Relaxed surfaces of Te4Ag (C2)

Miller indices refer to the conventional cell with roughly a = 7.8 Å, b = 4.6 Å, c = 17.9 Å, beta = 98.7°. A slab's termination, or an adsorbate's site, needn't be the most stable one. Unless it was free, the lattice is the bulk crystal's, which may come from another functional.

A (20-1) slab (6 Ag and 24 Te atoms), relaxed in r2SCAN+rVV10:
30
Lattice="4.6501 0 0 -2.325 17.551 0 0 0 24.5801" pbc="T T F"
Te -0.24 6.853 7.159
Te 4.256 0.881 7.369
Te 1.95 12.624 7.714
Te 1.308 2.929 8.234
Ag 2.086 7.903 8.192
Te -1.005 14.647 8.597
Ag -0.226 9.205 8.997
Te -0.502 4.883 9.145
Te 1.81 16.654 9.511
Te 2.143 10.625 9.661
Te 2.064 7.099 11.09
Te 1.782 1.175 11.209
Te -0.53 12.934 11.441
Ag -0.273 8.333 11.958
Te 3.572 3.177 12.138
Te 1.247 14.873 12.442
Ag 2.052 9.718 12.622
Te 1.795 5.116 13.139
Te -0.543 16.875 13.371
Te -0.261 10.952 13.49
Te -0.182 7.425 14.919
Te 4.135 1.397 15.069
Te 1.823 13.167 15.435
Ag 2.099 8.846 15.583
Te 1.32 3.403 15.983
Te -1.017 15.122 16.346
Ag -0.239 10.148 16.388
Te -0.375 5.426 16.866
Te 1.931 17.17 17.211
Te 2.085 11.198 17.421

A (10-1) slab (6 Ag and 24 Te atoms), relaxed in r2SCAN+rVV10:
30
Lattice="4.6501 0 0 0 18.2052 0 0 0 24.8472" pbc="T T F"
Te 4.445 13.233 7.161
Te 1.433 15.531 7.735
Te 2.113 7.437 7.94
Te 4.204 17.52 7.98
Ag 4.44 8.68 8.73
Ag 2.125 10.133 9.158
Te 1.736 1.643 9.292
Te 4.48 11.658 9.438
Te 3.521 3.817 9.8
Te 1.797 5.951 10.354
Te 1.796 14.386 10.657
Te 3.532 16.455 11.343
Te 4.387 8.57 11.689
Te 1.695 0.371 11.823
Ag 2.055 9.941 12.228
Ag 4.38 11.397 12.619
Te 4.02 2.762 13.025
Te 2.062 12.768 13.158
Te 1.207 4.883 13.504
Te 4.121 6.952 14.19
Te 4.122 15.387 14.493
Te 1.196 17.521 15.047
Te 2.155 9.68 15.409
Te 4.061 1.489 15.555
Ag 4.45 11.205 15.689
Ag 2.115 12.658 16.117
Te 1.879 3.818 16.867
Te 4.438 13.901 16.907
Te 3.758 5.807 17.112
Te 2.12 8.105 17.687
